Relaxed crystal structures

BaIn6Sb2 (P4/mmm), relaxed in r2SCAN:
{"group": "P4/mmm", "cell": {"a": 4.693, "c": 12.244}, "sites": [["Ba", "1a", 0, 0, 0], ["Sb", "2h", 0.5, 0.5, 0.1231], ["In", "4i", 0, 0.5, 0.3011], ["In", "1b", 0, 0, 0.5], ["In", "1d", 0.5, 0.5, 0.5]]}

BaTl2Sb (P4/mmm), relaxed in PBEsol:
{"group": "P4/mmm", "cell": {"a": 4.904, "c": 5.203}, "sites": [["Ba", "1a", 0, 0, 0], ["Sb", "1c", 0.5, 0.5, 0], ["Tl", "2e", 0, 0.5, 0.5]]}

Ba2BiSb2 (Immm), relaxed in r2SCAN:
{"group": "Immm", "cell": {"a": 4.799, "b": 7.677, "c": 10.127}, "sites": [["Bi", "2a", 0, 0, 0], ["Sb", "4h", 0.5, 0.2984, 0], ["Ba", "4j", 0, 0.5, 0.2206]]}

BaSbTe2 (P4/mmm), relaxed in PBEsol:
{"group": "P4/mmm", "cell": {"a": 5.463, "c": 4.133}, "sites": [["Ba", "1a", 0, 0, 0], ["Sb", "1c", 0.5, 0.5, 0], ["Te", "2e", 0, 0.5, 0.5]]}

BaBi2Sb (P4/mmm), relaxed in PBEsol:
{"group": "P4/mmm", "cell": {"a": 4.958, "c": 5.109}, "sites": [["Ba", "1a", 0, 0, 0], ["Sb", "1c", 0.5, 0.5, 0], ["Bi", "2e", 0, 0.5, 0.5]]}

BaBi2Sb (P42/mmc), relaxed in r2SCAN:
{"group": "P4_2/mmc", "cell": {"a": 7.044, "c": 5.882}, "sites": [["Ba", "2c", 0, 0.5, 0], ["Sb", "2e", 0, 0, 0.25], ["Bi", "4k", 0.2927, 0.5, 0.5]]}

BaBi4Sb3 (Pm-3m), relaxed in r2SCAN:
{"group": "Pm-3m", "cell": {"a": 6.581}, "sites": [["Ba", "1a", 0, 0, 0], ["Sb", "3d", 0.5, 0, 0], ["Bi", "3c", 0, 0.5, 0.5], ["Bi", "1b", 0.5, 0.5, 0.5]]}

BaSb3Te4 (Pm-3m), relaxed in PBEsol:
{"group": "Pm-3m", "cell": {"a": 6.432}, "sites": [["Ba", "1a", 0, 0, 0], ["Te", "3d", 0.5, 0, 0], ["Sb", "3c", 0, 0.5, 0.5], ["Te", "1b", 0.5, 0.5, 0.5]]}

BaSb2Te5 (P4/mmm), relaxed in r2SCAN:
{"group": "P4/mmm", "cell": {"a": 6.522, "c": 6.581}, "sites": [["Ba", "1a", 0, 0, 0], ["Te", "2f", 0, 0.5, 0], ["Te", "1b", 0, 0, 0.5], ["Te", "2e", 0, 0.5, 0.5], ["Sb", "1c", 0.5, 0.5, 0], ["Sb", "1d", 0.5, 0.5, 0.5]]}

BaSb4Te3 (P4/mmm), relaxed in PBEsol:
{"group": "P4/mmm", "cell": {"a": 6.402, "c": 6.423}, "sites": [["Ba", "1a", 0, 0, 0], ["Te", "2f", 0, 0.5, 0], ["Te", "1c", 0.5, 0.5, 0], ["Sb", "1b", 0, 0, 0.5], ["Sb", "2e", 0, 0.5, 0.5], ["Sb", "1d", 0.5, 0.5, 0.5]]}

BaSb2Po5 (P4/mmm), relaxed in r2SCAN:
{"group": "P4/mmm", "cell": {"a": 6.709, "c": 6.742}, "sites": [["Ba", "1a", 0, 0, 0], ["Po", "2f", 0, 0.5, 0], ["Po", "1b", 0, 0, 0.5], ["Po", "2e", 0, 0.5, 0.5], ["Sb", "1c", 0.5, 0.5, 0], ["Sb", "1d", 0.5, 0.5, 0.5]]}
